Relaxed surfaces of Cu2MgSnS4 (Pmn21)

Miller indices refer to the conventional cell with roughly a = 7.8 Å, b = 6.6 Å, c = 6.3 Å. A slab's termination, or an adsorbate's site, needn't be the most stable one. Unless it was free, the lattice is the bulk crystal's, which may come from another functional.

A (010) slab (8 Cu, 4 Mg, 16 S and 4 Sn atoms), relaxed in r2SCAN+rVV10:
32
Lattice="6.3506 0 0 0 7.7416 0 0 0 25.6041" pbc="T T F"
S 4.059 1.93 7.097
S 4.059 5.812 7.097
Cu 6.135 1.942 7.854
Cu 6.135 5.8 7.854
S 0.803 0 8.243
Sn 3.266 0 8.282
S 0.827 3.871 8.331
Mg 3.31 3.871 8.343
Mg 0.058 0 10.597
S 3.955 0 10.628
Sn 0.056 3.871 10.657
S 3.978 3.871 10.708
Cu 3.222 1.928 11.658
Cu 3.222 5.814 11.658
S 0.938 1.939 11.814
S 0.938 5.803 11.814
S 4.113 1.932 13.79
S 4.113 5.81 13.79
Cu 0.046 1.943 13.946
Cu 0.046 5.799 13.946
S 0.803 0 14.897
Sn 3.231 0 14.947
S 0.779 3.871 14.976
Mg 3.234 3.871 15.007
Mg 0.134 0 17.261
S 4.002 0 17.273
Sn 0.091 3.871 17.322
S 3.979 3.871 17.361
Cu 2.959 1.929 17.75
Cu 2.959 5.813 17.75
S 0.884 1.941 18.507
S 0.884 5.801 18.507
